Relaxed structures from a DFT study of Sb on Si's site in Si3N4 (P63/m)

They can include metastable forms and reference structures, such as a clean host or a free molecule. Learned potentials proposed many of the starting structures, and made any amorphous part.

A periodic cell (N96SbSi71, charge -1), relaxed in r2SCAN:
168
Lattice="0 -13.173 0 11.4081 -6.5865 0 -3.8027 6.5865 11.6245" pbc="T T T"
N 8.616 -15.335 0.721
Si 5.396 -14.676 0.724
Si 10.027 -14.33 0.719
N 5.186 -12.963 0.721
N 1.365 -11.214 0.728
N 8.994 -11.199 0.73
Si -0.217 -10.502 0.72
Si 7.403 -10.494 0.746
N -0.006 -8.788 0.712
N 4.829 -8.764 0.734
N 7.631 -8.78 0.721
Si 1.588 -8.125 0.712
N 1.426 -6.401 0.711
N 8.992 -6.355 0.748
N 5.158 -4.618 0.714
Si 3.584 -3.911 0.717
N 1.114 -2.267 0.685
N 3.819 -2.196 0.73
Si 2.44 -1.165 0.718
Si 9.222 -8.091 0.777
Si 6.243 -7.742 0.75
N 10.218 -8.515 2.1
N 7.529 -4.319 2.141
Si 0.287 -2.789 2.118
N 10.36 -17.56 2.17
Si 7.789 -15.799 2.174
N 6.223 -15.087 2.183
N 2.363 -13.393 2.184
N 9.998 -13.395 2.174
Si 5.192 -12.007 2.179
Si 9.802 -11.67 2.191
Si 2.211 -11.649 2.183
N 3.799 -10.977 2.176
N 6.605 -11.04 2.174
Si 4.011 -9.251 2.191
N 2.405 -8.584 2.165
N 6.179 -6.778 2.178
Si 1.404 -5.478 2.174
Si 8.886 -5.342 2.165
Si 5.975 -5.074 2.176
N 0.013 -4.466 2.167
N 2.78 -4.42 2.174
N 8.608 -15.336 3.631
Si 5.385 -14.663 3.635
Si 10.018 -14.328 3.631
N 5.17 -12.955 3.635
N 1.374 -11.172 3.632
N 8.978 -11.239 3.633
Si -0.23 -10.484 3.631
Si 7.41 -10.428 3.634
N -0.01 -8.779 3.632
N 7.538 -8.812 3.633
N 4.752 -8.702 3.635
Si 1.595 -8.136 3.632
Si 6.283 -7.781 3.634
N 1.444 -6.412 3.633
N 8.837 -6.205 3.631
N 5.156 -4.614 3.633
Si 3.582 -3.918 3.634
N 1.083 -2.304 3.633
N 3.811 -2.204 3.633
Si 2.439 -1.177 3.634
Sb -0.79 -0.607 3.632
Si 5.192 -12.007 5.09
Si 2.211 -11.65 5.082
N 3.799 -10.977 5.091
N 6.605 -11.04 5.094
Si 4.011 -9.251 5.078
N 2.405 -8.584 5.1
N -1.409 -6.808 5.089
N 6.178 -6.778 5.09
Si 1.404 -5.478 5.091
Si 8.886 -5.343 5.097
Si -1.606 -5.083 5.075
Si 5.974 -5.074 5.091
N 0.013 -4.466 5.1
N 2.781 -4.42 5.093
N 7.529 -4.319 5.121
Si 0.287 -2.789 5.148
Si 7.788 -2.626 5.088
N 6.222 -1.914 5.086
N 2.363 -0.22 5.083
N -1.048 2.199 5.092
N -1.19 -1.929 5.163
N 8.616 -15.335 6.539
N 5.185 -12.962 6.549
N 1.366 -11.215 6.536
N 8.993 -11.199 6.537
Si -0.217 -10.503 6.541
Si 7.402 -10.494 6.522
N 4.828 -8.763 6.537
N 7.631 -8.78 6.545
Si 1.589 -8.124 6.55
Si 9.222 -8.093 6.486
Si -1.382 -7.744 6.542
Si 6.243 -7.742 6.517
N 8.992 -6.357 6.514
N 3.819 -2.196 6.536
Si 5.395 -1.503 6.548
N -0.006 -8.788 6.554
N 1.427 -6.4 6.554
N 5.159 -4.618 6.553
Si 3.584 -3.91 6.551
N 1.115 -2.267 6.581
Si 2.44 -1.165 6.55
Si 5.185 -12.012 7.995
N 3.801 -10.975 7.994
N 6.592 -10.998 7.987
Si 4.021 -9.26 7.987
N 2.428 -8.568 8.001
N -1.403 -6.792 7.993
N 6.2 -6.796 7.987
Si 1.385 -5.435 7.999
Si -1.588 -5.066 7.989
Si 6.01 -5.074 7.993
N 0.003 -4.395 8.002
N 2.787 -4.419 8.006
N 7.602 -4.391 7.994
Si 0.22 -2.677 8.007
Si 7.811 -2.675 7.988
N 6.233 -1.961 7.996
N -1.356 -1.948 7.979
N 2.391 -0.209 7.996
Si -2.427 1.149 7.984
Si 2.212 1.517 7.991
N -1.023 2.171 7.992
Si 7.396 -10.5 9.438
N 0.001 -8.786 9.449
N 4.826 -8.762 9.444
N 7.612 -8.785 9.443
Si 1.593 -8.108 9.449
Si -1.381 -7.744 9.442
Si 6.232 -7.742 9.437
N -2.427 -4.62 9.444
N 5.181 -4.617 9.45
N 3.81 -2.197 9.443
Si -2.202 -1.524 9.428
N -2.395 0.201 9.437
N 5.208 0.208 9.447
N 1.374 1.965 9.442
Si -0.211 2.669 9.442
N -2.78 4.408 9.432
N 1.409 -6.383 9.451
Si 3.597 -3.913 9.455
N 1.026 -2.179 9.459
Si 5.402 -1.516 9.458
Si 2.427 -1.158 9.456
Si 5.179 -12.021 10.902
N 3.799 -10.976 10.892
N 6.584 -11 10.891
Si 4.013 -9.261 10.894
N 2.431 -8.552 10.9
N -1.414 -6.794 10.897
N 6.203 -6.793 10.893
Si 1.384 -5.425 10.902
Si -1.591 -5.067 10.898
Si 6.017 -5.068 10.902
N -0.001 -4.39 10.899
N 2.791 -4.411 10.906
N 7.608 -4.395 10.89
Si 0.217 -2.673 10.91
Si 7.823 -2.677 10.886
N -1.374 -1.982 10.888
N 6.249 -1.945 10.907
N 2.399 -0.209 10.905
Si -2.421 1.148 10.889
Si 2.208 1.513 10.899
N -1.018 2.166 10.889
